Relaxed point defects in LiBTeO5 (P21/c)

Each is one defect in a periodic cell, named by the atoms that it adds and removes. Nearby atoms may have rearranged, and its site needn't be the most stable one. Unless it was free, the lattice is the bulk crystal's, which may come from another functional.

One O vacancy (B12Li12O59Te12), relaxed in r2SCAN:
95
Lattice="-6.5124 -7.7017 0.0082 -3.2616 7.7017 -6.1843 -3.2724 7.7017 -18.5611" pbc="T T T"
O -12.219 6.613 -23.161
O -8.995 10.42 -23.221
O -6.777 11.817 -22.582
O -9.905 7.882 -22.33
Te -9.714 9.637 -21.619
Te -6.536 13.447 -21.644
O -11.283 5.327 -21.047
O -7.945 9.318 -21.012
Li -10.254 6.92 -20.48
B -7.31 8.286 -20.156
B -10.584 4.424 -20.075
Li -7.668 10.78 -19.671
O -8.349 7.44 -19.598
O -5.088 11.322 -19.388
O -9.902 5.387 -19.176
O -6.666 9.135 -19.1
Te -8.15 5.856 -18.564
Te -4.911 9.634 -18.582
O -6.36 6.296 -18.022
O -9.647 2.394 -17.927
O -7.935 4.13 -17.685
O -4.665 8.034 -17.583
Li -5.348 4.65 -17.435
B -8.611 3.014 -17.3
O -8.903 6.649 -17.059
B -5.696 7.141 -16.995
O -5.662 10.498 -16.99
Li -9.457 0.776 -16.517
O -8.223 2.318 -16.153
O -6.673 7.897 -16.197
O -5.026 6.142 -16.134
Te -9.878 5.586 -15.531
Te -6.491 9.635 -15.461
O -8.015 5.267 -14.855
O -4.721 9.307 -14.814
O -9.621 -0.197 -14.709
O -6.311 3.57 -14.513
Li -7.191 6.901 -14.347
O -7.362 1.117 -13.925
B -7.368 4.42 -13.915
O -4.094 4.958 -13.917
B -4.081 8.28 -13.929
O -5.124 7.456 -13.328
O -8.334 3.619 -13.114
O -6.692 5.387 -12.966
O -9.92 1.443 -12.927
Te -4.936 5.816 -12.402
Te -8.154 1.882 -12.347
O -3.203 6.232 -11.766
O -6.382 2.273 -11.704
O -4.724 4.066 -11.573
O -7.995 0.24 -11.41
B -9.072 -0.548 -10.758
O -8.984 2.77 -10.831
B -5.704 3.252 -10.822
O -5.721 6.571 -10.83
Li -2.991 4.707 -10.46
Li -6.142 0.722 -10.372
O -6.701 4.05 -10.089
O -3.598 8.026 -10.139
O -5.004 2.359 -9.85
O -8.549 -1.417 -9.744
Te -6.509 5.775 -9.269
O -8.002 1.474 -8.74
O -4.726 5.321 -8.725
O -6.375 -0.329 -8.564
O -3.058 3.631 -8.404
Li -3.52 6.895 -8.232
Li -7.084 3.063 -8.045
B -7.322 0.498 -7.805
O -4.056 1.109 -7.738
B -4.069 4.444 -7.698
O -7.361 -2.759 -7.62
Li -7.727 -4.636 -7.169
O -8.341 -0.234 -7.07
O -5.061 3.628 -6.969
O -6.602 1.475 -6.886
O -3.427 5.415 -6.796
Te -4.868 1.874 -6.184
Te -8.153 -1.888 -6.149
O -6.389 -1.442 -5.564
O -3.101 2.297 -5.553
O -7.989 -3.629 -5.357
O -4.674 0.246 -5.243
Li -5.349 -3.056 -5.096
B -5.687 -0.591 -4.595
B -2.459 3.296 -4.62
Li -2.604 0.773 -4.275
O -5.006 -1.603 -3.739
O -1.801 2.447 -3.611
Te -6.527 -5.708 -3.089
O -3.049 -0.164 -2.381
O -6.277 -4.081 -2.172
O -4.011 -2.722 -1.513
O -0.792 1.119 -1.532
